Relaxed structures from a DFT study of Ge on N's site at the prismatic stacking fault on (11-20) in GaN (P63mc)

They can include metastable forms and reference structures, such as a clean host or a free molecule. Learned potentials proposed many of the starting structures, and made any amorphous part.

A guest at one site (Ga120GeN119, charge -1), relaxed in r2SCAN:
240
Lattice="10.3685 0 0 0 11.0286 0 -2.5921 0 24.0629" pbc="T T T"
Ga 0.097 0.914 0.731
Ge 3.26 0.917 0.731
Ga 5.482 0.914 0.731
N 8.472 0.918 0.731
N 0.649 4.585 0.731
Ga 2.607 4.553 0.731
N 5.81 4.575 0.731
Ga 7.762 4.598 0.731
Ga 0.003 6.422 0.731
N 3.225 6.405 0.731
Ga 5.176 6.415 0.731
N 8.414 6.435 0.731
Ga 2.51 9.861 0.731
N 0.553 10.022 0.731
N 5.953 10.034 0.731
Ga 7.875 10.076 0.731
Ga -0.01 3.71 2.338
Ga 5.188 3.653 2.337
N 8.422 3.716 2.331
N 0.638 7.319 2.339
N 5.82 7.33 2.329
Ga 7.767 7.342 2.328
Ga 5.188 9.184 2.305
N 0.551 1.871 2.398
N 5.953 1.865 2.388
Ga 7.875 1.851 2.351
N 3.235 3.765 2.407
Ga 2.594 7.278 2.356
N 3.235 9.079 2.379
Ga -0.009 9.157 2.354
N 8.422 9.168 2.362
Ga 2.508 1.951 2.54
Ga 5.187 0.932 3.91
N 0.635 4.603 3.949
N 5.82 4.595 3.937
Ga 7.765 4.599 3.926
Ga -0.012 6.431 3.935
Ga 5.183 6.43 3.927
N 8.407 6.436 3.934
N 0.649 10.103 3.927
Ga 2.607 10.117 3.906
N 5.808 10.108 3.916
Ga 7.76 10.107 3.923
Ga -0.011 0.905 3.961
N 3.235 0.93 4.05
N 8.421 0.902 3.961
Ga 2.589 4.631 3.982
N 3.236 6.439 3.98
N 5.818 1.838 5.534
Ga 7.764 1.841 5.522
Ga -0.008 3.672 5.523
Ga 5.179 3.674 5.52
N 8.409 3.679 5.523
N 0.631 7.357 5.527
Ga 2.586 7.379 5.533
N 5.818 7.358 5.523
Ga 7.769 7.362 5.515
Ga -0.003 9.195 5.515
N 3.224 9.208 5.534
Ga 5.173 9.196 5.508
N 8.41 9.197 5.524
N 0.635 1.839 5.551
Ga 2.589 1.845 5.596
N 3.226 3.682 5.56
Ga -0.016 0.911 7.118
Ga 5.175 0.912 7.109
N 8.405 0.93 7.121
N 0.63 4.595 7.118
Ga 2.581 4.621 7.121
N 5.816 4.596 7.115
Ga 7.765 4.611 7.099
Ga -0.012 6.428 7.103
Ga 5.173 6.43 7.1
N 8.407 6.445 7.111
N 3.223 6.453 7.125
N 0.631 10.108 7.115
Ga 2.583 10.13 7.11
N 5.816 10.106 7.109
Ga 7.765 10.125 7.1
N 3.229 0.928 7.173
N 0.639 1.843 8.703
N 5.826 1.842 8.698
Ga 2.582 1.868 8.734
Ga 7.767 1.863 8.705
Ga -0.01 3.665 8.704
N 3.233 3.69 8.707
Ga 5.176 3.665 8.704
N 8.416 3.686 8.691
N 0.64 7.355 8.692
Ga 2.584 7.381 8.71
N 5.825 7.355 8.691
Ga 7.767 7.377 8.699
Ga -0.009 9.177 8.701
N 3.233 9.201 8.699
Ga 5.176 9.178 8.699
N 8.417 9.199 8.69
Ga 7.773 4.589 10.246
Ga -0.003 6.456 10.247
Ga 5.182 6.456 10.248
Ga 7.773 10.1 10.246
Ga -0.005 0.938 10.252
Ga 5.182 0.94 10.252
N 3.243 0.984 10.276
N 8.423 0.98 10.256
N 0.648 4.548 10.255
N 5.832 4.548 10.256
Ga 2.589 4.593 10.256
N 3.241 6.5 10.262
N 8.424 6.497 10.253
N 0.648 10.058 10.254
Ga 2.59 10.103 10.253
N 5.831 10.059 10.254
Ga 2.589 0.936 12.109
Ga 7.772 0.936 12.097
N 0.648 0.978 12.093
N 5.833 0.978 12.098
N 3.24 4.549 12.101
N 8.424 4.546 12.093
Ga -0.004 4.59 12.096
Ga 5.181 4.589 12.099
N 0.648 6.498 12.094
Ga 2.589 6.457 12.104
N 5.832 6.497 12.097
Ga 7.773 6.455 12.097
Ga -0.003 10.098 12.097
N 3.24 10.055 12.101
Ga 5.18 10.099 12.099
N 8.424 10.057 12.094
Ga -0.012 1.864 13.635
Ga 5.174 1.863 13.644
Ga 2.582 3.664 13.646
Ga 7.765 3.663 13.642
Ga -0.011 7.378 13.643
Ga 5.174 7.377 13.647
Ga 2.582 9.176 13.65
Ga 7.766 9.176 13.644
N 3.232 1.842 13.661
N 8.414 1.841 13.653
N 0.639 3.686 13.652
N 5.823 3.686 13.658
N 3.232 7.355 13.663
N 8.415 7.354 13.657
N 0.639 9.199 13.656
N 5.823 9.199 13.659
N 0.63 0.93 15.215
Ga 2.579 0.913 15.243
N 5.812 0.93 15.233
Ga 7.761 0.912 15.236
Ga -0.014 4.616 15.234
N 3.221 4.595 15.236
Ga 5.17 4.613 15.244
N 8.404 4.595 15.231
N 0.629 6.447 15.23
Ga 2.579 6.427 15.247
N 5.812 6.445 15.237
Ga 7.762 6.427 15.242
Ga -0.013 10.127 15.239
N 3.22 10.108 15.24
Ga 5.17 10.126 15.245
N 8.404 10.108 15.234
Ga -0.011 1.85 16.797
N 3.223 1.843 16.818
Ga 5.174 1.847 16.824
N 8.404 1.843 16.809
N 0.63 3.686 16.807
Ga 2.583 3.679 16.828
N 5.813 3.684 16.822
Ga 7.765 3.679 16.823
Ga -0.01 7.363 16.821
N 3.222 7.356 16.825
Ga 5.174 7.359 16.831
N 8.405 7.355 16.82
N 0.629 9.197 16.815
Ga 2.582 9.192 16.833
N 5.814 9.196 16.823
Ga 7.766 9.192 16.827
N 0.637 0.919 18.354
Ga 2.586 0.921 18.413
N 5.813 0.922 18.404
Ga 7.764 0.921 18.401
N -1.962 4.601 18.406
Ga -0.009 4.609 18.399
N 3.224 4.602 18.411
Ga 5.175 4.6 18.421
N 0.631 6.444 18.401
Ga 2.583 6.439 18.422
N 5.815 6.437 18.414
Ga 7.767 6.437 18.417
N -1.962 10.114 18.409
Ga -0.007 10.118 18.411
N 3.224 10.112 18.418
Ga 5.175 10.114 18.42
Ga -0.003 1.841 19.93
N -1.957 1.84 19.974
N 3.226 1.839 19.993
Ga 5.172 1.838 20.003
N 0.634 3.679 19.966
Ga 2.587 3.675 20.006
N 5.817 3.675 20.003
Ga 7.768 3.674 20.001
N -1.961 7.359 19.998
Ga -0.006 7.376 19.993
N 3.226 7.36 20.004
Ga 5.177 7.358 20.01
N 0.632 9.205 19.992
Ga 2.58 9.198 20.019
N 5.818 9.193 20.002
Ga 7.773 9.197 20.01
N 0.642 0.928 21.476
Ga -0.003 4.629 21.543
N 0.643 6.437 21.545
Ga 2.595 0.932 21.616
N 5.829 0.9 21.565
Ga 7.765 0.906 21.563
N -1.957 4.603 21.575
N 3.228 4.596 21.588
Ga 5.173 4.597 21.598
Ga 2.59 6.431 21.599
N 5.815 6.434 21.592
Ga 7.765 6.431 21.589
N -1.943 10.104 21.597
Ga 0.014 10.115 21.619
N 3.216 10.109 21.61
Ga 5.168 10.106 21.602
Ga -0.084 1.95 22.985
N -2.041 1.871 23.126
N 3.36 1.865 23.138
N 0.643 3.765 23.119
N 0.643 9.079 23.146
Ga 5.282 1.85 23.173
Ga 2.596 3.653 23.188
N 5.83 3.715 23.194
Ga 7.766 3.71 23.186
N -1.954 7.319 23.186
Ga 0.002 7.278 23.169
N 3.228 7.331 23.196
Ga 5.175 7.341 23.197
Ga 2.595 9.184 23.221
N 5.83 9.167 23.163
Ga 7.767 9.157 23.17

A guest at one site (Ga120GeN119, charge -1), relaxed in r2SCAN:
240
Lattice="10.3685 0 0 0 11.0286 0 -2.5921 0 24.0629" pbc="T T T"
Ga 5.186 0.911 0.714
Ga 5.187 6.409 0.746
Ga -0.011 6.466 0.747
N 8.421 6.471 0.74
N 0.637 10.075 0.748
N 5.819 10.086 0.738
Ga 7.766 10.098 0.738
N 3.234 0.806 0.788
Ga -0.01 0.884 0.764
N 8.421 0.895 0.771
N 0.55 4.627 0.807
N 5.952 4.621 0.797
Ga 7.874 4.606 0.761
N 3.234 6.521 0.815
Ga 2.593 10.033 0.766
Ga 2.507 4.706 0.949
N 0.648 1.831 2.336
Ga 2.606 1.843 2.316
N 5.807 1.836 2.325
Ga 7.759 1.833 2.332
Ga 5.186 3.689 2.319
N 5.819 7.352 2.347
Ga 7.764 7.354 2.336
Ga -0.013 9.187 2.344
Ga 5.182 9.187 2.336
N 8.406 9.19 2.343
Ga -0.012 3.662 2.37
N 8.42 3.657 2.37
N 0.634 7.359 2.359
Ga 2.588 7.385 2.392
N 3.235 9.193 2.39
N 3.234 3.685 2.459
Ga -0.004 0.924 3.924
N 3.223 0.933 3.942
Ga 5.172 0.925 3.916
N 8.409 0.922 3.932
N 5.817 4.595 3.942
Ga 7.763 4.595 3.931
Ga -0.009 6.429 3.932
Ga 5.178 6.431 3.929
N 8.408 6.432 3.931
N 0.63 10.115 3.935
Ga 2.585 10.133 3.941
N 5.817 10.116 3.93
Ga 7.768 10.116 3.924
N 0.634 4.596 3.959
Ga 2.588 4.598 4.005
N 3.225 6.436 3.969
N 0.63 1.84 5.525
Ga 2.585 1.848 5.524
N 5.815 1.838 5.519
Ga 7.767 1.843 5.514
Ga -0.013 3.676 5.532
Ga 5.177 3.676 5.523
N 8.405 3.68 5.532
N 0.629 7.356 5.528
Ga 2.583 7.367 5.536
N 5.815 7.356 5.526
Ga 7.767 7.358 5.514
Ga -0.01 9.192 5.517
N 3.222 9.203 5.535
Ga 5.175 9.194 5.514
N 8.406 9.195 5.521
N 3.228 3.677 5.583
Ga -0.014 0.911 7.101
N 3.221 0.93 7.119
Ga 5.171 0.912 7.098
N 8.405 0.929 7.11
N 0.627 4.595 7.122
Ga 2.578 4.615 7.134
N 5.814 4.594 7.117
Ga 7.762 4.612 7.105
Ga -0.015 6.428 7.104
N 3.221 6.448 7.127
Ga 5.171 6.427 7.103
N 8.405 6.446 7.11
N 0.628 10.108 7.111
Ga 2.579 10.129 7.109
N 5.813 10.107 7.11
Ga 7.763 10.125 7.098
N 0.639 1.839 8.688
N 5.823 1.839 8.688
Ga 2.583 1.862 8.705
Ga 7.765 1.861 8.699
Ga -0.012 3.661 8.704
N 3.233 3.683 8.71
Ga 5.175 3.662 8.704
N 8.414 3.683 8.691
N 0.639 7.357 8.689
Ga 2.582 7.381 8.71
N 5.823 7.355 8.69
Ga 7.766 7.377 8.698
Ga -0.011 9.178 8.699
N 3.232 9.201 8.695
Ga 5.175 9.178 8.7
N 8.415 9.2 8.687
Ga -0.004 0.938 10.245
Ga 5.18 0.938 10.246
N 8.423 0.98 10.25
N 0.647 4.547 10.249
Ga 7.771 4.587 10.245
Ga -0.004 6.456 10.244
Ga 5.18 6.455 10.248
N 8.423 6.496 10.249
N 0.647 10.059 10.25
Ga 7.772 10.1 10.245
N 3.239 0.98 10.255
N 5.832 4.546 10.253
Ga 2.588 4.587 10.258
N 3.24 6.497 10.258
Ga 2.588 10.102 10.251
N 5.831 10.059 10.252
Ga 2.588 0.939 12.1
Ga 7.772 0.938 12.096
N 0.647 0.98 12.089
N 5.831 0.98 12.092
N 3.241 4.548 12.098
N 8.422 4.545 12.088
Ga -0.006 4.587 12.087
Ga 5.181 4.588 12.097
N 0.647 6.497 12.087
Ga 2.588 6.456 12.101
N 5.832 6.496 12.093
Ga 7.772 6.454 12.095
Ga -0.004 10.101 12.094
N 3.24 10.059 12.095
Ga 5.18 10.101 12.098
N 8.423 10.058 12.091
Ga -0.01 1.862 13.639
Ga 5.174 1.861 13.644
N 0.64 3.683 13.634
Ga 2.582 3.662 13.643
Ga 7.764 3.661 13.636
Ga -0.011 7.381 13.634
Ga 5.174 7.378 13.645
N 0.639 9.201 13.649
Ga 2.582 9.178 13.646
Ga 7.765 9.178 13.642
N 3.231 1.839 13.658
N 8.415 1.839 13.653
N 5.822 3.684 13.652
N 3.232 7.357 13.657
N 8.415 7.356 13.651
N 5.823 9.2 13.656
N 0.629 0.93 15.225
Ga 2.578 0.912 15.247
N 5.813 0.93 15.233
Ga 7.763 0.911 15.241
Ga -0.015 4.616 15.21
N 3.222 4.595 15.229
Ga 5.17 4.612 15.239
N 8.404 4.595 15.219
N 0.629 6.448 15.217
Ga 2.579 6.427 15.242
N 5.812 6.446 15.233
Ga 7.762 6.428 15.237
Ga -0.013 10.129 15.235
N 3.221 10.108 15.235
Ga 5.171 10.126 15.245
N 8.404 10.107 15.231
Ga -0.007 1.848 16.819
N 3.223 1.838 16.825
Ga 5.175 1.844 16.829
N 8.406 1.84 16.817
N 0.636 3.678 16.761
Ga 2.585 3.676 16.822
N 5.813 3.681 16.812
Ga 7.763 3.676 16.81
Ga -0.009 7.367 16.807
N 3.223 7.357 16.819
Ga 5.175 7.358 16.83
N 8.405 7.356 16.814
N 0.63 9.203 16.809
Ga 2.583 9.194 16.831
N 5.814 9.196 16.822
Ga 7.767 9.192 16.825
Ga -0.004 4.598 18.339
N 0.631 0.933 18.401
Ga 2.579 0.925 18.428
N 5.817 0.922 18.411
Ga 7.772 0.924 18.419
N -1.958 4.596 18.384
N 3.225 4.595 18.403
Ga 5.171 4.595 18.412
N 0.633 6.436 18.375
Ga 2.586 6.431 18.415
N 5.816 6.433 18.412
Ga 7.767 6.43 18.41
N -1.962 10.115 18.408
Ga -0.007 10.133 18.402
N 3.225 10.116 18.414
Ga 5.176 10.116 18.419
N 0.641 3.685 19.884
N -1.944 1.831 20.006
Ga 0.013 1.843 20.028
N 3.215 1.836 20.019
Ga 5.167 1.834 20.011
Ga 2.594 3.689 20.025
N 5.828 3.657 19.973
Ga 7.764 3.662 19.973
N -1.958 7.359 19.984
Ga -0.004 7.385 19.952
N 3.227 7.352 19.997
Ga 5.172 7.354 20.008
N 0.642 9.194 19.954
Ga 2.589 9.187 20.008
N 5.814 9.191 20
Ga 7.764 9.187 19.998
Ga -0.085 4.706 21.394
N -2.042 4.627 21.536
N 3.359 4.622 21.547
N 0.642 6.521 21.528
N 0.642 0.806 21.555
Ga 2.594 0.911 21.63
N 5.829 0.895 21.572
Ga 7.766 0.884 21.579
Ga 5.281 4.606 21.583
Ga 2.595 6.409 21.598
N 5.829 6.471 21.604
Ga 7.765 6.466 21.595
Ga 0.001 10.033 21.578
N -1.955 10.075 21.595
N 3.227 10.086 21.606
Ga 5.174 10.098 21.606
Ga -0.083 1.587 23.203
N -2.041 1.75 23.203
N 3.359 1.762 23.203
Ga 5.282 1.803 23.203
Ga -2.497 3.67 23.203
Ge 0.666 3.672 23.203
Ga 2.889 3.67 23.204
N 5.878 3.673 23.203
N -1.944 7.341 23.203
Ga 0.014 7.309 23.203
N 3.217 7.331 23.203
Ga 5.169 7.353 23.203
N 0.631 9.161 23.203
Ga 2.583 9.171 23.203
N 5.821 9.191 23.203
Ga 7.778 9.178 23.203
